Relaxed structures from a DFT study of an interstitial O2 molecule in amorphous Ga-Zn oxide (Ga:Zn = 1:1)

They can include metastable forms and reference structures, such as a clean host or a free molecule. Learned potentials proposed many of the starting structures, and made any amorphous part.

A periodic cell (Ga36O92Zn36, net moment 2 μB), relaxed in r2SCAN:
164
Lattice="12.65 0 0 0 12.65 0 0 0 12.65" pbc="T T T"
O 5.214 3.307 0.104
O 7.155 10.107 0.138
Zn 10.668 0.144 0.414
O 5.61 0.468 0.446
O 10.211 9.268 0.356
O 7.255 5.004 0.541
Ga 6.519 8.413 0.526
O 6.254 5.67 0.597
O 11.132 6.517 0.671
Ga 3.928 12.338 0.713
Ga 9.256 3.135 0.755
Ga 3.872 4.272 0.917
Zn 7.094 11.924 0.925
O 10.684 1.98 1.028
Zn 9.555 7.55 1.046
O 4.254 10.527 0.953
Ga 6.118 2.108 1.14
O 2.501 3.032 1.121
Zn 2.531 9.493 1.173
Zn 11.704 9.932 1.248
O 1.139 5.906 1.277
O 0.911 10.642 1.266
O 7.886 2.167 1.633
O 9.598 4.506 1.934
Ga 12.048 5.612 1.978
O 11.291 11.852 2.025
O 3.969 5.645 2.11
O 0.582 1.19 2.303
O 6.159 8.323 2.336
O 3.362 0.342 2.351
Ga 0.451 12.003 2.437
Ga 2.336 1.836 2.506
Ga 11.686 2.264 2.495
Ga 2.337 6.436 2.537
O 2.358 8.273 2.654
O 5.315 2.483 2.79
O 12.365 3.944 2.773
O 6.463 11.98 2.844
O 9.124 7.256 2.947
Zn 5.481 6.609 2.973
Zn 5.239 10.181 3.004
O 11.651 9.26 3.115
Ga 8.623 5.402 3.186
O 6.763 5.166 3.321
Zn 5.071 0.573 3.357
Zn 8.499 1.869 3.51
O 8.787 10.121 3.512
Zn 10.397 11.055 3.524
O 11.84 6.486 3.638
Zn 7.668 8.575 3.842
Zn 0.855 9.312 3.757
Ga 10.659 7.903 3.881
O 9.063 0.145 4.102
O 10.647 2.23 4.07
Ga 6.066 3.618 4.094
O 0.952 11.299 4.053
O 2.237 2.483 4.199
O 2.001 5.661 4.188
O 3.679 10.33 4.16
Zn 1.041 3.943 4.258
Ga 7.679 11.448 4.252
Zn 3.331 8.531 4.589
O 6.424 9.981 4.61
O 4.602 7.032 4.737
Zn 10.936 4.118 4.782
O 9.282 4.945 4.807
O 7.407 2.692 4.911
O 4.348 0.748 5.153
O 4.595 3.838 5.202
Zn 0.464 6.52 5.205
Ga 10.498 0.813 5.336
O 1.494 8.297 5.3
O 11.091 11.643 5.281
Zn 3.552 5.477 5.379
O 7.539 7.445 5.388
Ga 3.549 2.365 5.488
Zn 3.356 11.585 5.519
O 12.546 4.464 5.714
O 10.599 8.413 5.657
Ga 0.29 11.862 5.689
O 12.389 1.064 6.06
Ga 5.914 7.099 6.103
O 7.3 12.056 6.057
Zn 8.305 5.824 6.212
Zn 5.664 0.334 6.518
Zn 6.156 10.079 6.456
Zn 10.785 10.162 6.618
O 1.916 12.341 6.59
O 9.45 1.339 6.827
Zn 7.695 2.751 6.834
O 6.487 5.532 6.948
O 4.686 11.302 7.044
O 2.586 2.552 7.098
Zn 0.959 8.603 7.133
O 0.14 10.476 7.092
Ga 1.17 1.307 7.23
O 3.095 5.663 7.226
O 12.536 6.87 7.157
Ga 10.758 7.393 7.213
O 5.1 8.257 7.288
O 9.764 5.927 7.425
Ga 8.492 12.43 7.408
O 6.134 1.847 7.553
Zn 12.641 4.9 7.572
O 9.538 11.015 7.755
O 7.042 9.917 8.138
Ga 2.978 4.112 8.239
Zn 3.454 7.331 8.19
O 10.4 8.703 8.446
Zn 10.135 2.206 8.51
O 8.535 3.422 8.638
O 2.103 8.616 8.645
Ga 1.063 11.29 8.551
Zn 5.943 5.371 8.747
O 0.559 0.498 8.825
O 11.387 3.759 8.818
Ga 8.733 9.579 8.791
Ga 4.424 11.15 8.842
O 1.293 4.265 8.886
Zn 9.835 4.97 9.044
Ga 6.005 8.556 9.012
O 7.877 0.235 9.097
Ga 6.303 1.167 9.248
O 4.51 4.15 9.219
O 2.698 11.567 9.308
O 4.958 6.96 9.541
O 7.714 8.068 9.643
O 5.023 0.006 9.745
O 10.489 0.923 9.839
O 4.906 9.755 9.917
O 0.347 10.353 9.991
Ga 0.057 3.745 10.143
Zn 11.266 9.471 10.088
Zn 3.212 0.505 10.295
O 7.148 5.288 10.34
Ga 12.18 0.738 10.409
Ga 7.824 3.56 10.403
Ga 1.418 8.647 10.415
O 9.438 10.325 10.43
O 6.324 2.495 10.516
Zn 9.14 12.398 10.474
O 9.912 6.191 10.567
O 3.133 2.347 10.692
Ga 8.172 6.758 10.82
Ga 4.632 3.349 10.902
O 2.373 7.098 10.926
O 12.313 8.02 10.897
O 0.285 2.254 11.141
Ga 4.149 6.74 11.184
O 12.613 5.083 11.364
Ga 11.471 6.516 11.504
O 9.076 3.294 11.635
Zn 4.245 9.728 11.701
O 2.277 9.638 11.816
O 12.106 12.256 11.832
O 3.63 5.037 11.851
Zn 1.116 11.246 11.889
Zn 1.63 5.748 12.047
O 2.541 0.077 12.198
Zn 1.908 2.048 12.171
Ga 8.904 10.229 12.218
O 4.966 7.959 12.296
O 8.001 7.482 12.519
O 8.888 12.117 12.48

A periodic cell (Ga36O92Zn36, net moment 2 μB), relaxed in HSE06:
164
Lattice="12.65 0 0 0 12.65 0 0 0 12.65" pbc="T T T"
O 5.205 3.302 0.104
O 7.168 10.101 0.145
Zn 10.674 0.146 0.415
O 10.209 9.262 0.354
O 5.61 0.468 0.454
O 7.242 4.996 0.528
Ga 6.521 8.415 0.528
O 6.255 5.65 0.572
O 11.129 6.493 0.664
Ga 3.93 12.341 0.715
Ga 9.251 3.13 0.761
Ga 3.865 4.269 0.912
O 4.247 10.535 0.941
Zn 7.092 11.92 0.924
O 10.681 1.981 1.036
Zn 9.557 7.54 1.04
Ga 6.118 2.11 1.136
O 2.5 3.027 1.119
Zn 2.529 9.507 1.177
O 1.144 5.909 1.28
Zn 11.692 9.928 1.265
O 0.905 10.647 1.269
O 7.884 2.152 1.625
O 9.575 4.491 1.947
Ga 12.06 5.62 1.977
O 11.287 11.845 2.026
O 3.966 5.645 2.099
O 3.364 0.355 2.343
O 0.576 1.187 2.311
O 6.16 8.321 2.334
Ga 0.439 12 2.439
Ga 2.326 1.835 2.502
Ga 11.685 2.267 2.495
Ga 2.342 6.438 2.536
O 2.352 8.271 2.65
O 5.329 2.485 2.787
O 12.358 3.948 2.766
O 9.132 7.254 2.947
O 6.462 11.979 2.851
Zn 5.476 6.609 2.983
Zn 5.25 10.181 3.023
O 11.645 9.258 3.123
Ga 8.62 5.405 3.193
O 6.762 5.166 3.318
Zn 5.069 0.582 3.351
Zn 8.494 1.863 3.507
O 8.787 10.13 3.523
Zn 10.396 11.063 3.537
O 11.844 6.496 3.629
Zn 7.67 8.584 3.841
Zn 0.849 9.314 3.758
Ga 10.657 7.901 3.883
O 9.065 0.148 4.115
O 10.659 2.223 4.073
Ga 6.068 3.62 4.092
O 0.936 11.301 4.053
O 2.24 2.493 4.187
Zn 1.039 3.952 4.248
O 2.006 5.665 4.184
O 3.685 10.323 4.168
Ga 7.68 11.45 4.258
Zn 3.316 8.526 4.587
O 6.434 9.989 4.622
O 4.598 7.034 4.745
Zn 10.93 4.115 4.765
O 9.284 4.96 4.811
O 7.411 2.703 4.904
O 4.353 0.756 5.152
O 4.593 3.831 5.191
Zn 0.463 6.521 5.2
Ga 10.5 0.814 5.343
O 1.485 8.3 5.301
O 11.093 11.65 5.29
Zn 3.556 5.473 5.38
O 7.522 7.447 5.377
Ga 3.543 2.364 5.478
Zn 3.368 11.589 5.521
O 12.54 4.471 5.701
O 10.596 8.414 5.656
Ga 0.29 11.867 5.692
O 12.39 1.062 6.071
Ga 5.909 7.102 6.107
O 7.306 12.062 6.062
Zn 8.3 5.845 6.21
Zn 5.665 0.333 6.516
Zn 6.16 10.083 6.467
Zn 10.788 10.167 6.626
O 1.916 12.347 6.572
O 9.45 1.333 6.832
Zn 7.703 2.721 6.83
O 6.482 5.546 6.952
O 4.692 11.305 7.047
O 2.586 2.547 7.088
Zn 0.951 8.599 7.137
O 0.148 10.484 7.097
Ga 1.177 1.297 7.229
O 3.105 5.659 7.229
O 12.523 6.87 7.152
Ga 10.753 7.398 7.21
O 5.108 8.256 7.297
O 9.746 5.952 7.436
Ga 8.493 12.425 7.413
O 6.145 1.834 7.561
Zn 12.635 4.898 7.561
O 9.533 11.013 7.759
O 7.052 9.907 8.143
Ga 2.978 4.109 8.231
Zn 3.461 7.329 8.2
O 10.4 8.709 8.439
Zn 10.134 2.209 8.52
O 8.539 3.417 8.649
Ga 1.055 11.289 8.563
O 2.091 8.595 8.651
O 0.561 0.495 8.822
O 11.386 3.77 8.815
Zn 5.936 5.371 8.751
Ga 8.736 9.577 8.798
Ga 4.422 11.151 8.839
O 1.292 4.252 8.865
Zn 9.829 4.974 9.037
Ga 6.009 8.561 9.017
O 7.879 0.232 9.1
O 4.5 4.149 9.222
Ga 6.31 1.163 9.255
O 2.699 11.572 9.289
O 4.961 6.965 9.552
O 5.028 0.003 9.736
O 7.712 8.073 9.654
O 10.498 0.918 9.836
O 4.906 9.76 9.911
O 0.346 10.347 9.993
Ga 0.06 3.754 10.129
Zn 11.269 9.457 10.084
Zn 3.228 0.497 10.302
O 7.164 5.288 10.331
Ga 12.185 0.747 10.405
Ga 7.825 3.558 10.406
Ga 1.415 8.643 10.419
O 9.44 10.317 10.434
O 6.322 2.5 10.509
Zn 9.15 12.388 10.468
O 9.91 6.191 10.57
O 3.142 2.342 10.693
Ga 8.173 6.761 10.82
Ga 4.63 3.348 10.9
O 2.383 7.107 10.941
O 12.314 8.011 10.9
O 0.291 2.263 11.121
Ga 4.152 6.743 11.191
O 12.623 5.091 11.344
Ga 11.469 6.508 11.5
O 9.061 3.29 11.646
Zn 4.236 9.72 11.696
O 2.271 9.635 11.815
O 12.118 12.273 11.829
O 3.636 5.04 11.853
Zn 1.12 11.249 11.896
Zn 1.63 5.754 12.047
O 2.552 0.078 12.195
Zn 1.909 2.047 12.161
Ga 8.91 10.229 12.219
O 4.974 7.962 12.293
O 7.992 7.469 12.523
O 8.898 12.11 12.475

A periodic cell (Ga36O92Zn36, charge -1, net moment 1 μB), relaxed in r2SCAN:
164
Lattice="12.65 0 0 0 12.65 0 0 0 12.65" pbc="T T T"
O 5.346 3.403 0.148
O 7.118 10.126 0.165
Zn 10.68 0.112 0.42
O 10.222 9.339 0.379
O 5.667 0.549 0.534
Ga 6.515 8.396 0.577
O 11.135 6.599 0.654
Ga 3.977 12.378 0.738
Ga 9.351 3.188 0.811
Ga 3.942 4.287 0.938
O 4.267 10.561 0.937
O 10.719 1.943 1.048
O 6.45 5.879 0.968
Zn 9.563 7.619 1.043
Zn 7.088 11.916 0.958
O 2.586 3.009 1.127
O 7.652 5.353 1.103
Ga 6.216 2.201 1.214
Zn 2.57 9.491 1.184
O 1.029 5.849 1.307
Zn 11.744 9.925 1.256
O 0.944 10.633 1.267
O 7.954 2.385 1.813
O 9.951 4.535 1.959
Ga 11.855 5.483 1.971
O 11.335 11.851 2.046
O 3.912 5.654 2.123
O 0.631 1.164 2.317
O 3.395 0.338 2.385
O 6.163 8.384 2.394
Ga 2.373 1.839 2.524
Ga 11.717 2.215 2.525
Ga 2.251 6.397 2.529
Ga 0.499 11.983 2.452
O 2.353 8.243 2.647
O 5.334 2.502 2.84
O 12.446 3.87 2.798
Zn 5.515 6.559 2.878
O 9.11 7.278 2.936
O 6.483 11.96 2.888
Ga 8.573 5.393 2.983
O 11.682 9.22 3.111
Zn 5.291 10.16 3.071
Zn 5.107 0.582 3.377
Zn 10.42 11.047 3.518
O 6.751 5.218 3.601
O 8.821 10.107 3.574
Zn 8.534 1.956 3.731
O 11.783 6.408 3.653
Zn 0.883 9.269 3.755
Ga 10.665 7.877 3.868
Zn 7.683 8.554 3.902
O 9.086 0.155 4.133
O 10.678 2.212 4.099
O 1.01 11.252 4.053
O 2.278 2.466 4.224
Ga 6.061 3.621 4.169
O 1.988 5.648 4.207
O 3.72 10.275 4.204
Zn 1.062 3.908 4.297
Ga 7.721 11.455 4.291
O 9.239 4.854 4.621
Zn 3.363 8.463 4.589
Zn 10.954 4.169 4.708
O 6.48 9.98 4.677
O 4.647 6.979 4.753
O 7.316 2.672 5.097
O 4.377 0.72 5.181
Zn 0.445 6.495 5.204
O 4.589 3.818 5.293
O 1.515 8.26 5.307
O 11.149 11.606 5.268
Ga 10.588 0.786 5.357
Zn 3.538 5.463 5.379
Ga 3.565 2.328 5.532
O 7.586 7.464 5.509
Zn 3.43 11.542 5.567
O 12.536 4.447 5.721
O 10.622 8.39 5.651
Ga 0.35 11.803 5.688
O 12.497 1.02 5.995
Zn 8.416 5.801 6.05
Ga 5.958 6.969 6.11
O 7.333 12.071 6.096
Zn 5.737 0.386 6.529
Zn 6.227 10.088 6.509
Zn 10.799 10.145 6.605
O 1.96 12.268 6.641
O 9.634 1.243 6.875
Zn 7.215 3.259 6.997
O 6.6 5.344 6.987
O 2.599 2.511 7.137
Zn 0.986 8.568 7.145
O 0.161 10.435 7.101
O 4.748 11.31 7.085
Ga 1.202 1.257 7.241
O 3.128 5.629 7.248
O 12.553 6.851 7.169
Ga 10.774 7.375 7.211
O 9.83 5.857 7.332
O 5.167 8.121 7.321
Ga 8.566 12.459 7.408
O 5.99 1.896 7.645
Zn 12.616 4.868 7.578
O 9.518 10.96 7.731
Zn 3.477 7.289 8.218
O 7.016 9.937 8.222
Ga 2.992 4.086 8.271
Zn 10.063 2.223 8.513
O 10.397 8.661 8.458
Ga 1.108 11.273 8.551
O 8.476 3.47 8.704
O 2.128 8.576 8.665
O 0.547 0.467 8.819
O 11.363 3.762 8.835
Zn 5.966 5.394 8.82
Ga 8.73 9.548 8.791
O 1.291 4.242 8.887
Ga 4.473 11.145 8.879
Zn 9.805 4.989 9.013
Ga 6.009 8.519 9.033
O 7.907 0.272 9.085
O 4.534 4.146 9.243
Ga 6.318 1.165 9.293
O 2.738 11.584 9.326
O 4.956 6.935 9.605
O 7.727 7.976 9.568
O 5.096 12.604 9.844
O 10.482 0.958 9.878
O 4.884 9.706 9.925
O 0.371 10.338 9.983
Ga 0.042 3.745 10.148
Zn 11.276 9.475 10.076
Zn 3.276 0.5 10.336
Ga 12.181 0.739 10.408
O 7.117 5.283 10.447
Ga 1.432 8.629 10.433
O 9.424 10.307 10.428
Ga 7.839 3.577 10.507
Zn 9.14 12.406 10.491
O 6.352 2.486 10.569
O 9.896 6.176 10.557
O 3.207 2.341 10.731
Ga 8.162 6.752 10.856
O 12.314 8.011 10.871
Ga 4.684 3.379 10.951
O 2.371 7.081 10.995
O 0.327 2.246 11.126
Ga 4.154 6.724 11.255
O 12.592 5.078 11.37
Ga 11.457 6.521 11.496
O 9.115 3.26 11.693
Zn 4.267 9.741 11.722
O 2.289 9.637 11.819
O 12.131 12.249 11.829
O 3.639 5.01 11.868
Zn 1.149 11.252 11.896
Zn 1.594 5.746 12.113
O 2.577 0.09 12.225
Zn 1.939 2.062 12.177
Ga 8.863 10.203 12.214
O 4.952 7.967 12.349
O 8.059 7.68 12.442
O 8.888 12.109 12.484

A periodic cell (Ga36O92Zn36, charge -1, net moment 1 μB), relaxed in HSE06:
164
Lattice="12.65 0 0 0 12.65 0 0 0 12.65" pbc="T T T"
O 5.329 3.388 0.148
O 7.135 10.124 0.171
Zn 10.688 0.118 0.419
O 10.224 9.333 0.369
O 5.67 0.548 0.544
O 11.127 6.574 0.645
Ga 6.517 8.404 0.577
Ga 3.98 12.38 0.736
Ga 9.344 3.189 0.824
Ga 3.934 4.282 0.933
O 4.261 10.568 0.917
O 6.463 5.848 0.979
Zn 9.565 7.613 1.036
Zn 7.086 11.912 0.959
O 10.713 1.946 1.057
O 2.58 3.006 1.124
O 7.648 5.342 1.117
Ga 6.215 2.203 1.213
Zn 2.568 9.504 1.186
O 1.028 5.854 1.312
Zn 11.733 9.921 1.271
O 0.939 10.639 1.267
O 7.951 2.372 1.812
O 9.941 4.53 1.975
Ga 11.858 5.489 1.974
O 11.33 11.842 2.045
O 3.907 5.652 2.111
O 0.623 1.158 2.325
O 3.396 0.349 2.373
O 6.167 8.379 2.391
Ga 2.362 1.836 2.517
Ga 11.715 2.217 2.524
Ga 2.253 6.399 2.526
Ga 0.487 11.979 2.454
O 2.348 8.242 2.642
O 5.347 2.504 2.839
O 12.442 3.871 2.786
Zn 5.515 6.553 2.877
O 9.12 7.278 2.935
O 6.484 11.96 2.896
Ga 8.576 5.398 2.994
O 11.678 9.218 3.117
Zn 5.306 10.153 3.094
Zn 5.103 0.589 3.368
Zn 10.42 11.054 3.533
O 6.755 5.215 3.602
O 11.788 6.418 3.646
O 8.822 10.115 3.576
Zn 8.53 1.943 3.732
Zn 0.881 9.269 3.755
Ga 10.666 7.875 3.871
Zn 7.691 8.56 3.904
O 9.092 0.153 4.148
O 10.688 2.203 4.101
O 0.997 11.253 4.051
O 2.279 2.474 4.21
Ga 6.063 3.622 4.167
O 1.992 5.651 4.203
O 3.729 10.266 4.213
Zn 1.059 3.917 4.283
Ga 7.724 11.456 4.295
O 9.247 4.875 4.63
Zn 3.352 8.456 4.588
Zn 10.949 4.158 4.698
O 6.495 9.985 4.687
O 4.647 6.976 4.76
O 7.322 2.684 5.092
O 4.381 0.727 5.177
Zn 0.444 6.494 5.2
O 4.586 3.808 5.282
O 1.509 8.26 5.308
O 11.155 11.611 5.278
Ga 10.596 0.787 5.367
Zn 3.542 5.458 5.377
Ga 3.557 2.326 5.519
O 7.574 7.466 5.505
Zn 3.441 11.546 5.567
O 12.532 4.449 5.71
O 10.618 8.39 5.651
Ga 0.354 11.806 5.689
O 12.501 1.017 6.005
Zn 8.415 5.817 6.055
Ga 5.955 6.967 6.113
O 7.337 12.08 6.096
Zn 5.736 0.389 6.527
Zn 6.234 10.1 6.516
Zn 10.802 10.151 6.614
O 1.962 12.272 6.623
O 9.642 1.234 6.881
Zn 7.198 3.263 6.997
O 6.595 5.345 6.99
O 2.6 2.505 7.127
Zn 0.98 8.565 7.147
O 0.171 10.442 7.107
O 4.754 11.313 7.087
Ga 1.211 1.246 7.239
O 3.136 5.623 7.247
O 12.541 6.852 7.163
Ga 10.771 7.382 7.208
O 9.815 5.88 7.347
O 5.174 8.109 7.331
Ga 8.566 12.459 7.409
Zn 12.607 4.867 7.567
O 5.997 1.89 7.651
O 9.511 10.96 7.733
Zn 3.483 7.284 8.226
O 7.025 9.925 8.222
Ga 2.991 4.081 8.261
O 10.396 8.67 8.45
Zn 10.058 2.226 8.518
Ga 1.098 11.271 8.564
O 8.476 3.468 8.718
O 2.115 8.553 8.671
O 0.549 0.463 8.816
O 11.362 3.772 8.832
Zn 5.957 5.396 8.827
Ga 8.731 9.55 8.797
O 1.29 4.23 8.867
Ga 4.472 11.148 8.874
Zn 9.798 4.989 9.012
Ga 6.012 8.522 9.035
O 7.907 0.271 9.084
O 4.524 4.144 9.243
Ga 6.324 1.167 9.296
O 2.738 11.589 9.305
O 4.955 6.94 9.616
O 7.724 7.987 9.583
O 5.099 12.605 9.831
O 10.486 0.961 9.88
O 4.887 9.713 9.915
O 0.37 10.332 9.986
Ga 0.046 3.752 10.133
Zn 11.278 9.461 10.074
Zn 3.289 0.494 10.339
Ga 12.184 0.749 10.402
O 7.127 5.287 10.439
Ga 1.428 8.621 10.437
O 9.425 10.305 10.43
Ga 7.834 3.58 10.513
Zn 9.148 12.399 10.481
O 6.347 2.493 10.563
O 9.892 6.18 10.558
O 3.21 2.338 10.728
Ga 4.677 3.379 10.948
Ga 8.16 6.756 10.858
O 12.313 8.001 10.873
O 2.378 7.089 11.017
O 0.331 2.255 11.107
O 12.6 5.086 11.347
Ga 4.156 6.725 11.264
Ga 11.453 6.513 11.491
O 9.092 3.269 11.713
Zn 4.255 9.729 11.712
O 2.282 9.633 11.816
O 12.141 12.266 11.823
O 3.647 5.011 11.868
Zn 1.152 11.255 11.902
Zn 1.589 5.75 12.116
O 2.588 0.091 12.218
Zn 1.941 2.06 12.166
Ga 8.873 10.211 12.215
O 4.963 7.968 12.345
O 8.048 7.664 12.451
O 8.898 12.107 12.479

A periodic cell (Ga36O92Zn36, charge -2), relaxed in r2SCAN:
164
Lattice="12.65 0 0 0 12.65 0 0 0 12.65" pbc="T T T"
O 5.377 3.433 0.156
O 7.023 10.054 0.23
Zn 10.607 0.048 0.431
O 5.671 0.548 0.543
O 10.167 9.263 0.475
O 11.119 6.556 0.634
Ga 6.518 8.217 0.606
Ga 3.968 12.399 0.743
Ga 9.353 3.208 0.826
Ga 3.961 4.299 0.941
O 4.228 10.59 0.945
O 10.678 1.9 1.05
O 6.59 6.275 0.964
Zn 9.438 7.438 0.994
Zn 7.066 11.849 0.951
O 2.606 3.011 1.122
O 7.966 5.751 1.106
Ga 6.218 2.202 1.221
Zn 2.566 9.483 1.172
O 1.035 5.878 1.297
Zn 11.706 9.881 1.264
O 0.917 10.604 1.268
O 7.948 2.423 1.827
O 10.01 4.496 2.003
Ga 11.86 5.463 1.959
O 3.917 5.653 2.131
O 11.318 11.838 2.056
O 0.622 1.153 2.295
O 3.388 0.351 2.391
Ga 0.481 11.972 2.436
Ga 2.354 1.845 2.519
Ga 11.704 2.214 2.501
Ga 2.26 6.402 2.528
O 6.128 8.448 2.455
O 2.367 8.247 2.649
O 12.511 3.841 2.722
O 5.325 2.494 2.843
Zn 5.564 6.556 2.804
Ga 8.559 5.421 2.933
O 6.489 11.971 2.903
O 9.134 7.319 2.991
O 11.718 9.23 3.144
Zn 5.294 10.165 3.086
Zn 5.102 0.577 3.38
O 6.74 5.188 3.55
Zn 10.437 11.022 3.531
O 11.795 6.388 3.647
Zn 8.532 1.988 3.737
O 8.832 10.125 3.674
Zn 0.922 9.289 3.762
Ga 10.688 7.879 3.86
Zn 7.668 8.571 3.899
O 1.013 11.276 4.049
O 10.695 2.231 4.101
O 9.08 0.192 4.155
O 2.26 2.462 4.223
Ga 6.054 3.62 4.163
O 1.987 5.641 4.203
O 3.71 10.282 4.219
Zn 1.04 3.908 4.276
Ga 7.721 11.48 4.318
O 9.195 4.843 4.59
Zn 3.397 8.458 4.583
Zn 10.918 4.196 4.713
O 6.474 10.014 4.714
O 4.653 6.965 4.754
O 7.295 2.668 5.111
O 4.373 0.722 5.189
Zn 0.453 6.501 5.195
O 4.581 3.811 5.295
O 1.537 8.256 5.308
O 11.152 11.619 5.276
Ga 10.58 0.798 5.356
Zn 3.541 5.464 5.372
Ga 3.55 2.326 5.524
O 7.583 7.486 5.529
Zn 3.434 11.542 5.586
O 12.517 4.439 5.703
O 10.671 8.378 5.654
Ga 0.351 11.817 5.686
O 12.498 1.031 6.006
Zn 8.417 5.819 6.023
Ga 5.953 6.98 6.109
O 7.33 12.101 6.123
Zn 5.73 0.409 6.544
Zn 6.24 10.124 6.538
Zn 10.807 10.136 6.593
O 1.957 12.275 6.651
O 9.648 1.231 6.899
Zn 7.196 3.275 7.002
O 6.6 5.345 6.984
O 2.601 2.507 7.141
Zn 0.992 8.57 7.137
O 0.168 10.438 7.097
O 4.743 11.332 7.109
O 3.129 5.627 7.248
O 12.579 6.832 7.17
Ga 10.799 7.357 7.205
Ga 1.195 1.261 7.257
O 9.865 5.824 7.282
O 5.151 8.13 7.318
Ga 8.571 12.454 7.432
Zn 12.621 4.843 7.56
O 5.995 1.903 7.677
O 9.509 10.935 7.717
Zn 3.467 7.288 8.222
Ga 3.001 4.084 8.269
O 6.996 9.988 8.269
O 10.415 8.648 8.44
Zn 10.049 2.183 8.558
Ga 1.105 11.274 8.556
O 8.481 3.46 8.716
O 2.127 8.59 8.661
O 0.533 0.466 8.832
O 11.371 3.72 8.825
Zn 5.97 5.41 8.82
Ga 8.725 9.517 8.76
O 1.293 4.219 8.874
Ga 4.478 11.147 8.903
Zn 9.82 4.96 8.968
Ga 5.999 8.522 9.014
O 7.918 0.261 9.113
O 4.54 4.151 9.245
Ga 6.332 1.161 9.319
O 2.737 11.595 9.33
O 7.736 7.877 9.356
O 4.952 6.941 9.609
O 10.457 0.902 9.914
O 4.88 9.698 9.939
O 5.099 12.607 9.871
O 0.357 10.337 9.979
Ga 0.046 3.73 10.139
Zn 11.262 9.461 10.08
Zn 3.274 0.505 10.348
Ga 12.165 0.719 10.435
O 7.127 5.298 10.44
Ga 1.433 8.634 10.433
O 9.393 10.226 10.431
Ga 7.844 3.594 10.521
O 9.926 6.164 10.494
Zn 9.122 12.313 10.531
O 6.36 2.496 10.582
O 3.217 2.349 10.742
Ga 8.195 6.773 10.752
O 12.313 8.01 10.876
Ga 4.691 3.394 10.96
O 2.353 7.063 10.957
O 0.323 2.235 11.128
Ga 4.138 6.741 11.26
O 12.602 5.071 11.35
Ga 11.458 6.511 11.485
O 9.121 3.287 11.707
O 2.297 9.638 11.808
Zn 4.317 9.762 11.762
O 3.642 5.013 11.868
Zn 1.14 11.24 11.912
O 12.123 12.238 11.859
Zn 1.596 5.744 12.109
O 2.563 0.101 12.229
Zn 1.936 2.069 12.181
O 8.134 7.932 12.168
Ga 8.765 9.982 12.212
O 4.884 7.974 12.378
O 8.854 11.98 12.486
